Relaxed point defects in Al4Sb2Te2Se (Cm)

Each is one defect in a periodic cell, named by the atoms that it adds and removes. Nearby atoms may have rearranged, and its site needn't be the most stable one. Unless it was free, the lattice is the bulk crystal's, which may come from another functional.

Mg in place of one Al atom (Al23MgSb12Se6Te12, charge +1), relaxed in r2SCAN+rVV10:
54
Lattice="-9.6401 0 6.9107 1.3557 10.5971 6.9202 -1.3557 10.5971 -6.9202" pbc="T T T"
Sb -2.535 10.689 -5.976
Al -2.653 10.584 -3.338
Sb -3.748 8.318 -2.538
Sb -3.726 12.867 -2.499
Al -3.701 8.242 0.136
Al -7.335 10.609 0.078
Al 0.013 19.056 0.13
Al -0.038 2.368 0.18
Al -3.488 12.698 0.161
Te -0.905 12.71 0.711
Se -1.072 17.069 0.683
Se -4.848 6.316 0.814
Te -1.108 8.135 0.848
Te -8.399 8.293 0.778
Se -1.085 4.333 0.876
Sb -4.824 10.547 0.941
Te -8.414 12.89 0.903
Se -3.875 14.903 1.193
Mg -6.232 15.163 2.272
Al -1.075 17.03 2.997
Al -8.442 4.224 3.098
Al -4.753 6.363 3.141
Al -1.048 4.26 3.207
Al -1.147 12.669 3.329
Al -4.846 2.21 3.413
Al -8.512 8.386 3.412
Al -8.423 17.057 3.412
Al -1.243 8.427 3.473
Te -2.698 14.877 3.543
Al -4.899 19.028 3.495
Al -5.013 10.632 3.584
Al -8.517 12.698 3.578
Te -6.068 4.352 4.334
Te -9.762 6.224 4.293
Sb -9.773 10.506 4.342
Sb -6.01 12.96 4.281
Sb -6.073 0.06 4.351
Te -2.395 6.246 4.41
Sb -6.044 8.323 4.421
Sb -2.467 10.605 4.356
Te -9.702 14.928 4.448
Te -6.04 16.912 4.506
Al -9.596 10.359 6.964
Al -2.336 10.645 7.007
Al -6.047 12.861 6.951
Al -5.894 8.232 7.107
Te -3.442 12.944 7.685
Se -7.178 14.785 7.699
Te -3.326 8.294 7.767
Sb -7.092 10.515 7.794
Se -6.751 6.132 7.969
Al -7.23 10.67 10.424
Sb -8.406 8.491 11.298
Sb -8.376 12.889 11.324

Mg in place of one Al atom (Al23MgSb12Se6Te12, atomic moments summing to 0.6 μB), relaxed in r2SCAN+rVV10:
54
Lattice="-9.6401 0 6.9107 1.3557 10.5971 6.9202 -1.3557 10.5971 -6.9202" pbc="T T T"
Sb -2.532 10.662 -6.003
Al -2.636 10.555 -3.371
Sb -3.728 8.307 -2.54
Sb -3.708 12.82 -2.547
Al -3.71 8.271 0.133
Al 0.002 10.432 0.079
Al -7.33 10.599 0.076
Al -3.593 12.796 0.126
Al 0.004 19.007 0.144
Al -0.038 2.349 0.162
Te -0.994 12.751 0.75
Se -4.831 6.33 0.823
Te -1.111 8.167 0.836
Te -8.401 8.289 0.782
Se -1.064 17.035 0.753
Se -1.091 4.313 0.861
Sb -4.824 10.576 0.928
Te -8.421 12.879 0.902
Se -4.077 14.939 0.952
Mg -6.234 15.135 2.197
Al -8.409 4.215 3.122
Al -4.732 6.371 3.148
Al -1.079 16.935 3.083
Al -1.051 4.236 3.194
Al -4.825 2.19 3.399
Al -8.491 8.386 3.421
Al -1.163 12.771 3.392
Al -8.431 17.046 3.387
Al -1.237 8.442 3.46
Al -4.878 19.006 3.493
Al -4.985 10.655 3.574
Al -8.511 12.689 3.581
Te -2.582 14.907 3.866
Sb -6.058 0.042 4.345
Te -6.025 4.341 4.338
Te -9.705 6.225 4.315
Sb -2.439 10.627 4.347
Sb -6.006 12.97 4.281
Te -2.369 6.251 4.391
Sb -6.018 8.344 4.412
Sb -9.766 10.504 4.355
Te -9.704 14.92 4.441
Te -6.05 16.893 4.468
Al -2.342 10.636 6.994
Al -6.052 12.858 6.951
Al -5.91 8.243 7.097
Te -3.444 12.937 7.678
Se -7.158 14.786 7.72
Te -3.336 8.293 7.763
Sb -7.116 10.52 7.797
Se -6.806 6.158 7.942
Al -7.215 10.644 10.433
Sb -8.406 8.467 11.307
Sb -8.342 12.864 11.315

Mg in place of one Al atom (Al47MgSb24Se12Te24, charge -1), relaxed in r2SCAN+rVV10:
108
Lattice="-10.9958 -10.5971 -0.0095 -10.9958 10.5971 -0.0095 -10.042 0 -13.8467" pbc="T T T"
Al -28.43 0.017 -13.781
Al -21.121 0.01 -13.78
Al -13.781 -0.01 -13.776
Al -24.804 2.331 -13.785
Al -21.1 -8.309 -13.709
Al -24.778 -2.274 -13.715
Al -17.438 -2.303 -13.703
Al -17.441 2.291 -13.709
Al -21.104 8.298 -13.706
Se -25.917 4.271 -13.308
Te -18.505 -8.269 -13.051
Se -22.194 -6.34 -13.05
Se -25.847 -4.259 -13.056
Te -22.168 -2.323 -13.076
Te -14.833 -2.327 -13.054
Te -22.187 2.321 -13.084
Te -14.829 2.323 -13.073
Te -18.494 8.287 -13.075
Se -18.541 -4.252 -13.02
Sb -25.908 0.02 -12.967
Sb -18.589 -0.005 -12.967
Sb -11.259 -0.003 -12.955
Se -18.512 4.266 -13.038
Se -22.173 6.328 -13.035
Mg -14.742 -6.239 -10.85
Al -22.081 -6.35 -10.721
Al -18.424 -4.209 -10.687
Al -18.428 4.243 -10.707
Al -22.075 6.326 -10.699
Al -14.769 6.365 -10.718
Al -18.508 -8.431 -10.395
Al -14.888 -2.179 -10.401
Al -22.21 -2.147 -10.433
Al -22.186 2.216 -10.434
Al -14.853 2.198 -10.427
Al -18.506 8.429 -10.43
Al -25.971 0.042 -10.317
Al -18.599 -0.002 -10.323
Al -11.29 -0.016 -10.313
Sb -16.049 -8.317 -9.485
Te -19.719 -6.251 -9.502
Te -23.385 -4.331 -9.522
Sb -12.389 -2.265 -9.492
Sb -19.743 -2.227 -9.481
Sb -23.434 0.031 -9.546
Sb -16.076 0.028 -9.53
Sb -8.772 -0.008 -9.517
Sb -19.703 2.239 -9.492
Sb -12.373 2.252 -9.486
Te -23.304 4.355 -9.466
Te -16.046 4.352 -9.497
Te -19.687 6.276 -9.498
Sb -16.032 8.361 -9.481
Te -16.118 -4.245 -9.424
Al -23.428 0.013 -6.893
Al -16.093 0.006 -6.874
Al -8.763 -0.017 -6.863
Al -16.119 -8.329 -6.835
Al -19.761 -2.283 -6.802
Al -12.427 -2.311 -6.819
Al -19.764 2.294 -6.811
Al -12.419 2.29 -6.804
Al -16.089 8.297 -6.798
Te -13.506 -8.278 -6.152
Te -17.159 2.323 -6.155
Te -13.478 8.284 -6.157
Se -17.185 -6.353 -6.128
Se -20.839 -4.256 -6.128
Se -13.522 -4.264 -6.117
Te -17.156 -2.308 -6.141
Te -9.825 -2.334 -6.141
Sb -13.56 -0.015 -6.075
Te -9.814 2.311 -6.145
Se -20.855 4.256 -6.129
Se -13.492 4.267 -6.14
Se -17.167 6.327 -6.116
Sb -20.912 0.005 -6.045
Sb -6.247 -0.018 -6.021
Al -17.085 -6.368 -3.806
Al -9.742 -6.37 -3.794
Al -13.424 -4.24 -3.791
Al -13.421 4.229 -3.809
Al -17.079 6.35 -3.786
Al -9.753 6.364 -3.791
Al -13.511 -8.428 -3.515
Al -17.181 -2.165 -3.503
Al -9.841 -2.185 -3.499
Al -17.166 2.175 -3.511
Al -9.844 2.172 -3.502
Al -13.507 8.415 -3.516
Al -20.923 0.003 -3.405
Al -13.576 -0.027 -3.443
Al -6.268 -0.012 -3.386
Te -14.707 -6.264 -2.584
Te -11.039 -4.351 -2.58
Te -18.368 -4.342 -2.589
Sb -14.701 -2.246 -2.557
Sb -18.406 0.008 -2.592
Sb -11.066 -0.008 -2.595
Sb -3.742 -0.007 -2.589
Sb -14.674 2.205 -2.611
Te -18.369 4.333 -2.573
Te -11.039 4.341 -2.587
Te -14.693 6.255 -2.584
Sb -11.037 -8.351 -2.549
Sb -7.367 -2.257 -2.539
Sb -7.367 2.243 -2.546
Sb -11.032 8.355 -2.547
